Relaxed crystal structures

CaLaSi4 (I-4m2), relaxed in r2SCAN:
{"group": "I-4m2", "cell": {"a": 4.37, "c": 13.42}, "sites": [["Ca", "2a", 0, 0, 0], ["La", "2c", 0, 0.5, 0.25], ["Si", "4e", 0, 0, 0.4142], ["Si", "4f", 0, 0.5, 0.6641]]}

ScNiRhSi3 (I4/mmm), relaxed in r2SCAN:
{"group": "I4/mmm", "cell": {"a": 3.901, "c": 23.408}, "sites": [["Sc", "4e", 0, 0, 0.1453], ["Ni", "4e", 0, 0, 0.4022], ["Rh", "4d", 0, 0.5, 0.25], ["Si", "4e", 0, 0, 0.3071], ["Si", "8g", 0, 0.5, 0.0505]]}

Ac4GaSi3 (Pmm2), relaxed in r2SCAN:
{"group": "Pmm2", "cell": {"a": 4.171, "b": 4.751, "c": 11.821}, "sites": [["Ac", "1a", 0, 0, 0], ["Ac", "1b", 0, 0.5, 0.4954], ["Ac", "1c", 0.5, 0, 0.2807], ["Ac", "1d", 0.5, 0.5, 0.7821], ["Ga", "1a", 0, 0, 0.7038], ["Si", "1b", 0, 0.5, 0.2033], ["Si", "1c", 0.5, 0, 0.5722], ["Si", "1d", 0.5, 0.5, 0.0771]]}

Sr3Al2Si2 (Immm), relaxed in r2SCAN:
{"group": "Immm", "cell": {"a": 4.206, "b": 4.85, "c": 19.185}, "sites": [["Sr", "2a", 0, 0, 0], ["Sr", "4j", 0.5, 0, 0.1848], ["Al", "4i", 0, 0, 0.4331], ["Si", "4j", 0.5, 0, 0.3612]]}

Sr3Al2Si2 (Immm), relaxed in PBEsol:
{"group": "Immm", "cell": {"a": 4.174, "b": 4.751, "c": 19.087}, "sites": [["Sr", "2a", 0, 0, 0], ["Sr", "4j", 0.5, 0, 0.1856], ["Al", "4i", 0, 0, 0.4329], ["Si", "4j", 0.5, 0, 0.3605]]}
